Relaxed surfaces of Th5Pt2In4 (Pbam)

Miller indices refer to the conventional cell with roughly a = 18.6 Å, b = 8.2 Å, c = 3.8 Å. A slab's termination, or an adsorbate's site, needn't be the most stable one. Unless it was free, the lattice is the bulk crystal's, which may come from another functional.

A (100) slab (16 In, 8 Pt and 20 Th atoms, net moment 2.8 μB), relaxed in r2SCAN:
44
Lattice="3.8202 0 0 0 16.5088 0 0 0 34.2678" pbc="T T F"
Th 0 0.112 8.21
In 1.91 2.583 8.941
In 1.91 10.576 9.073
Th 0 13.241 9.349
Th 0 5.209 9.447
In 1.91 7.808 10.432
In 1.91 15.763 10.69
Pt 1.91 4.365 11.449
Pt 1.91 12.712 11.489
Th 0 1.959 11.876
Th 0 10.271 11.905
Th 0 6.198 12.973
Th 0 14.398 13.116
Pt 1.91 8.52 13.45
Pt 1.91 0.262 13.487
In 1.91 3.577 14.318
In 1.91 11.818 14.347
Th 0 1.09 15.626
Th 0 9.306 15.59
In 1.91 6.526 15.809
In 1.91 14.832 15.896
Th 0 4.127 17.134
Th 0 12.382 17.134
In 1.91 9.931 18.372
In 1.91 1.728 18.459
Th 0 7.165 18.642
Th 0 15.458 18.678
In 1.91 12.945 19.921
In 1.91 4.677 19.95
Pt 1.91 7.993 20.781
Pt 1.91 16.243 20.818
Th 0 10.365 21.152
Th 0 2.056 21.295
Th 0 6.296 22.392
Th 0 14.492 22.363
Pt 1.91 3.889 22.819
Pt 1.91 12.051 22.779
In 1.91 9.001 23.578
In 1.91 0.446 23.836
Th 0 3.046 24.821
Th 0 11.522 24.919
In 1.91 14.187 25.194
In 1.91 5.672 25.327
Th 0 8.142 26.058

A (100) slab (8 In, 4 Pt and 10 Th atoms, net moment 2.5 μB), relaxed in r2SCAN with the first 10 atoms held:
22
Lattice="3.8202 0 0 0 8.2544 0 0 0 32.9619" pbc="T T F"
Pt 1.91 3.879 12.156
In 1.91 0.534 13.069
Th 0 3.062 14.316
In 1.91 5.834 14.522
Th 0 0 15.828
In 1.91 2.421 17.134
Th 0 5.192 17.34
In 1.91 7.721 18.587
Pt 1.91 4.376 19.5
Th 0 2.042 19.961
In 1.91 1.77 7.79
Th 0 7.317 8.129
In 1.91 4.632 9.12
Pt 1.91 7.988 10.193
Th 0 2.153 10.62
Th 0 6.188 11.69
Th 0 6.156 21.04
Pt 1.91 0.3 21.525
In 1.91 3.499 22.352
Th 0 0.984 23.667
In 1.91 6.586 23.923
Th 0 4.215 24.896

A (010) slab (16 In, 8 Pt and 20 Th atoms, net moment 3 μB), relaxed in r2SCAN with the first 22 atoms held:
44
Lattice="3.8202 0 0 0 18.6478 0 0 0 32.4138" pbc="T T F"
In 1.91 2.759 12.222
Th 0 10.836 12.754
In 1.91 8.018 13.395
Th 0 14.514 13.731
Th 0 5.191 13.774
In 1.91 17.342 14.109
Th 0 1.512 14.751
In 1.91 12.083 15.282
Pt 1.91 3.672 15.567
Th 0 9.324 15.816
Pt 1.91 14.976 16.064
In 1.91 6.565 16.349
Th 0 17.136 16.881
In 1.91 1.306 17.522
Th 0 4.133 17.901
Th 0 13.457 17.858
In 1.91 10.63 18.237
Th 0 7.812 18.878
In 1.91 15.889 19.409
Pt 1.91 5.652 19.694
Th 0 0 19.943
Pt 1.91 12.996 20.192
Pt 1.91 15.116 8.295
Th 0 17.194 8.698
In 1.91 1.37 9.119
Th 0 13.422 9.695
Th 0 3.999 9.869
In 1.91 10.609 9.885
Th 0 7.886 10.662
In 1.91 15.929 11.211
Pt 1.91 5.689 11.286
Th 0 0.04 11.688
Pt 1.91 13.006 11.984
In 1.91 2.719 20.451
Th 0 10.754 20.964
In 1.91 7.993 21.644
Th 0 14.492 21.947
Th 0 5.176 21.976
In 1.91 17.263 22.445
Th 0 1.481 22.98
In 1.91 12.098 23.446
Pt 1.91 3.647 23.48
Th 0 9.158 24.027
In 1.91 6.426 24.547

A (310) slab (24 In, 12 Pt and 30 Th atoms, net moment 4.2 μB), relaxed in r2SCAN:
66
Lattice="3.8202 0 0 0 30.9992 0 0 0 31.3353" pbc="T T F"
Th 0 29.324 8.171
In 1.91 23.136 8.306
In 1.91 1.128 8.43
In 1.91 26.567 8.642
Th 0 3.851 8.879
Th 0 20.971 9.96
In 1.91 6.276 10.156
Pt 1.91 29.72 10.264
Th 0 16.929 10.472
Th 0 24.498 10.595
Th 0 8.905 10.714
Pt 1.91 14.735 10.674
In 1.91 11.684 10.913
Pt 1.91 3.23 10.963
Pt 1.91 19.056 11.182
Th 0 0.889 11.341
Th 0 27.708 11.432
In 1.91 22.316 12.482
Th 0 13.872 12.63
Th 0 4.875 12.728
In 1.91 7.722 13.198
In 1.91 16.749 13.221
In 1.91 25.458 13.175
In 1.91 29.805 13.233
Th 0 19.635 13.55
Th 0 10.447 13.793
In 1.91 2.22 13.854
Pt 1.91 5.359 15.029
Th 0 27.553 15.01
Th 0 23.517 15.235
In 1.91 12.771 15.295
Pt 1.91 21.182 15.297
Th 0 0 15.668
Th 0 15.5 15.668
Pt 1.91 9.817 16.039
In 1.91 18.228 16.04
Th 0 7.482 16.101
Th 0 3.446 16.326
Pt 1.91 25.641 16.306
Th 0 20.552 17.542
In 1.91 28.78 17.481
Th 0 11.365 17.786
In 1.91 1.195 18.103
In 1.91 14.25 18.115
In 1.91 23.278 18.137
In 1.91 5.541 18.16
Th 0 26.124 18.607
Th 0 17.128 18.706
In 1.91 8.683 18.853
Th 0 3.291 19.903
Th 0 30.11 19.995
Pt 1.91 11.943 20.153
In 1.91 19.315 20.423
Pt 1.91 27.769 20.372
Th 0 22.094 20.621
Th 0 6.501 20.74
Pt 1.91 16.265 20.662
Th 0 14.07 20.863
Pt 1.91 1.279 21.072
In 1.91 24.724 21.179
Th 0 10.029 21.376
Th 0 27.148 22.456
In 1.91 4.432 22.694
In 1.91 29.871 22.905
In 1.91 7.863 23.03
Th 0 1.675 23.165

A (401) slab (32 In, 16 Pt and 40 Th atoms, net moment 2.8 μB), relaxed in r2SCAN:
88
Lattice="8.2544 0 0 0 24.109 0 0 0 26.4013" pbc="T T F"
Th 2.986 3.514 8.123
Th 1.141 15.568 8.123
In 2.421 6.949 8.24
In 1.706 19.003 8.24
Pt 3.844 0.789 8.301
Pt 0.283 12.843 8.301
In 0.445 1.409 8.508
Th 2.039 10.523 8.507
In 3.682 13.463 8.508
Th 2.088 22.578 8.507
Th 0.022 4.837 8.868
In 7.761 8.137 8.941
Th 4.105 16.892 8.868
In 4.62 20.191 8.941
Th 6.193 11.218 9.025
Th 6.189 23.272 9.025
In 5.895 2.624 9.295
In 6.487 14.678 9.295
Pt 4.286 8.958 9.631
Pt 8.095 21.013 9.631
Th 5.213 6.081 9.735
Th 7.169 18.135 9.735
Pt 0.216 10.415 10.776
Pt 3.911 22.469 10.776
Th 3.075 1.246 10.973
Th 1.052 13.3 10.973
In 2.426 4.695 11.098
In 1.702 16.75 11.098
Th 2.072 8.121 11.424
In 3.659 11.225 11.395
Th 2.055 20.176 11.424
In 0.468 23.279 11.395
Th 8.205 2.482 11.785
Th 4.177 14.537 11.785
In 7.743 5.812 11.978
Th 6.163 8.861 12.024
In 4.638 17.867 11.978
Th 6.219 20.915 12.024
In 5.886 0.176 12.298
In 6.495 12.231 12.298
Pt 4.381 6.49 12.556
Pt 8 18.544 12.556
Th 5.168 3.64 12.73
Th 7.214 15.694 12.73
Th 1.041 10.836 13.672
Th 3.087 22.891 13.672
Pt 0.254 7.986 13.845
Pt 3.873 20.041 13.845
In 2.368 2.245 14.103
In 1.759 14.3 14.103
Th 2.036 5.615 14.377
In 3.616 8.664 14.423
Th 2.092 17.669 14.377
In 0.511 20.718 14.423
Th 4.078 11.994 14.616
Th 0.05 24.048 14.616
In 7.786 3.251 15.007
Th 6.199 6.354 14.977
In 4.595 15.306 15.007
Th 6.183 18.409 14.977
In 6.553 9.781 15.304
In 5.829 21.835 15.304
Th 5.179 1.175 15.429
Th 7.203 13.23 15.429
Pt 4.343 4.061 15.625
Pt 8.038 16.116 15.625
Th 1.086 8.395 16.666
Th 3.042 20.45 16.666
Pt 0.159 5.517 16.77
Pt 3.968 17.572 16.77
In 1.768 11.852 17.107
In 2.359 23.907 17.107
Th 2.065 3.258 17.376
Th 2.062 15.313 17.376
In 3.634 6.339 17.46
Th 4.15 9.639 17.533
In 0.493 18.394 17.46
Th 8.232 21.693 17.533
In 7.809 1.013 17.893
Th 6.166 3.953 17.894
In 4.572 13.067 17.893
Th 6.215 16.007 17.894
Pt 4.41 1.633 18.1
Pt 7.972 13.687 18.1
In 6.548 7.527 18.161
In 5.834 19.582 18.161
Th 7.113 10.962 18.278
Th 5.269 23.016 18.278
